Relaxed surfaces of SrO2 (P1)

Miller indices refer to the conventional cell with roughly a = 3.8 Å, b = 3.8 Å, c = 14.9 Å, alpha = 88.6°, beta = 82.9°, gamma = 60.9°. A slab's termination, or an adsorbate's site, needn't be the most stable one. Unless it was free, the lattice is the bulk crystal's, which may come from another functional.

A (001) slab (8 O and 4 Sr atoms), relaxed in r2SCAN with the first 4 atoms held:
12
Lattice="3.7702 0 0 -1.8322 3.2859 0 0 0 29.02" pbc="T T F"
O 0.442 2.473 12.017
Sr 2.299 1.383 13.487
O 0.398 0.285 14.921
Sr 0.426 2.482 16.391
O 1.031 0.586 7.821
O 2.099 1.244 8.019
O 2.345 1.415 9.436
Sr 0.43 0.292 10.575
O 2.302 1.389 17.808
Sr 0.369 0.288 19.303
O 0.498 2.514 20.46
O -0.55 1.922 21.029

A (01-3) slab (64 O and 32 Sr atoms), relaxed in r2SCAN with the first 42 atoms held:
96
Lattice="7.5244 0 0 0.1788 17.4665 0 0 0 26.5649" pbc="T T F"
O 3.684 3.468 11.578
O 7.446 3.468 11.578
Sr 1.846 1.889 11.915
Sr 5.608 1.889 11.915
O 1.29 5.251 11.963
O 5.053 5.251 11.963
O 0.332 6.64 11.979
O 4.094 6.64 11.979
O 3.743 0.077 12.092
O 7.505 0.077 12.092
Sr 2.015 15.719 12.237
Sr 5.777 15.719 12.237
O 3.884 13.921 12.407
O 7.647 13.921 12.407
O 0.656 4.284 12.552
O 4.418 4.284 12.552
Sr 1.979 12.094 12.555
Sr 5.741 12.094 12.555
O 3.856 10.297 12.726
O 7.618 10.297 12.726
Sr 1.907 8.464 12.875
Sr 5.67 8.464 12.875
O 3.798 6.915 13.282
O 7.561 6.915 13.282
O 1.758 1.721 14.369
O 5.52 1.721 14.369
Sr 3.682 0.142 14.706
Sr 7.444 0.142 14.706
O 3.126 3.504 14.754
O 6.889 3.504 14.754
O 2.168 4.893 14.77
O 5.93 4.893 14.77
O 1.995 15.797 14.883
O 5.757 15.797 14.883
Sr 3.851 13.972 15.028
Sr 7.613 13.972 15.028
O 1.958 12.173 15.198
O 5.72 12.173 15.198
O 2.492 2.537 15.343
O 6.254 2.537 15.343
Sr 3.815 10.347 15.346
Sr 7.577 10.347 15.346
O 1.865 7.196 7.725
O 2.607 6.192 7.858
O 1.968 5.023 8.381
O 6.746 7.147 8.605
O 5.668 5.136 8.672
O 5.733 12.123 8.8
O 1.994 8.807 9.017
Sr 3.875 3.543 9.14
Sr 0.094 3.566 9.128
O 5.75 8.713 9.058
O 6.462 6.156 9.336
O 5.728 1.797 9.445
O 1.952 1.803 9.461
Sr 3.914 17.374 9.572
Sr 7.671 17.377 9.57
Sr 3.873 13.798 9.807
Sr 7.657 13.786 9.807
O 2.036 15.619 9.764
O 5.797 15.644 9.789
Sr 0.105 10.217 9.898
Sr 3.821 10.272 9.909
O 1.996 12.055 10.051
O 5.753 12.052 10.271
O 1.987 8.694 10.391
O 5.732 8.749 10.429
O 1.935 8.538 15.511
O 5.7 8.537 15.517
Sr 3.758 6.703 15.637
Sr 7.519 6.719 15.654
O 1.863 5.11 16.095
O 5.623 5.11 16.095
O 3.858 17.402 17.103
O 7.402 0.05 17.265
O 3.851 14.047 17.473
O 7.613 14.088 17.502
Sr 1.995 15.827 17.499
Sr 5.733 15.846 17.508
O 0.417 2.251 17.744
Sr 1.959 12.323 17.696
Sr 5.717 12.326 17.697
O 3.829 10.505 17.796
O 7.589 10.508 17.794
O 0.72 1.026 17.999
Sr 1.915 8.778 18.01
Sr 5.704 8.769 18.015
O 0.077 6.943 18.122
O 3.822 6.968 18.058
Sr 1.881 5.233 18.549
Sr 5.777 5.192 18.547
O 3.86 17.105 18.465
O 6.899 2.914 19.056
O 0.074 3.928 19.598
O 3.817 4.404 19.834
O 3.821 5.713 20.127

A (01-3) slab (64 O and 32 Sr atoms), relaxed in r2SCAN with the first 42 atoms held:
96
Lattice="7.5244 0 0 0.1788 17.4665 0 0 0 26.5649" pbc="T T F"
O 3.684 3.468 11.578
O 7.446 3.468 11.578
Sr 1.846 1.889 11.915
Sr 5.608 1.889 11.915
O 1.29 5.251 11.963
O 5.053 5.251 11.963
O 0.332 6.64 11.979
O 4.094 6.64 11.979
O 3.743 0.077 12.092
O 7.505 0.077 12.092
Sr 2.015 15.719 12.237
Sr 5.777 15.719 12.237
O 3.884 13.921 12.407
O 7.647 13.921 12.407
O 0.656 4.284 12.552
O 4.418 4.284 12.552
Sr 1.979 12.094 12.555
Sr 5.741 12.094 12.555
O 3.856 10.297 12.726
O 7.618 10.297 12.726
Sr 1.907 8.464 12.875
Sr 5.67 8.464 12.875
O 3.798 6.915 13.282
O 7.561 6.915 13.282
O 1.758 1.721 14.369
O 5.52 1.721 14.369
Sr 3.682 0.142 14.706
Sr 7.444 0.142 14.706
O 3.126 3.504 14.754
O 6.889 3.504 14.754
O 2.168 4.893 14.77
O 5.93 4.893 14.77
O 1.995 15.797 14.883
O 5.757 15.797 14.883
Sr 3.851 13.972 15.028
Sr 7.613 13.972 15.028
O 1.958 12.173 15.198
O 5.72 12.173 15.198
O 2.492 2.537 15.343
O 6.254 2.537 15.343
Sr 3.815 10.347 15.346
Sr 7.577 10.347 15.346
O 1.861 7.194 7.723
O 2.604 6.19 7.854
O 1.968 5.021 8.379
O 6.745 7.146 8.6
O 5.667 5.137 8.672
O 5.732 12.122 8.8
O 1.993 8.806 9.015
Sr 3.874 3.544 9.142
Sr 0.093 3.566 9.129
O 5.75 8.714 9.056
O 6.463 6.156 9.332
O 5.727 1.796 9.444
O 1.951 1.802 9.461
Sr 3.914 17.375 9.572
Sr 7.671 17.378 9.57
Sr 3.873 13.798 9.807
Sr 7.657 13.786 9.807
O 2.036 15.618 9.764
O 5.796 15.643 9.79
Sr 0.106 10.218 9.901
Sr 3.821 10.273 9.909
O 1.995 12.055 10.05
O 5.753 12.052 10.27
O 1.987 8.692 10.388
O 5.731 8.748 10.426
O 1.931 8.543 15.504
O 5.701 8.543 15.509
Sr 3.754 6.713 15.649
Sr 7.517 6.719 15.659
O 1.859 5.111 16.093
O 5.619 5.11 16.091
O 3.857 17.403 17.112
O 7.401 0.037 17.263
O 3.851 14.055 17.473
O 7.613 14.093 17.502
Sr 1.991 15.814 17.497
Sr 5.734 15.832 17.506
Sr 1.957 12.314 17.697
Sr 5.717 12.317 17.698
O 0.465 2.212 17.777
O 3.828 10.52 17.794
O 7.589 10.521 17.792
O 0.716 0.982 18.035
Sr 1.925 8.769 18.006
Sr 5.688 8.765 18.009
O 7.593 6.946 18.127
O 3.818 6.983 18.07
Sr 5.716 5.223 18.546
O 3.859 17.102 18.465
Sr 1.918 5.246 18.552
O 6.913 2.902 19.072
O 3.806 3.935 19.483
O 0.053 3.926 19.589
O 3.809 5.078 20.196
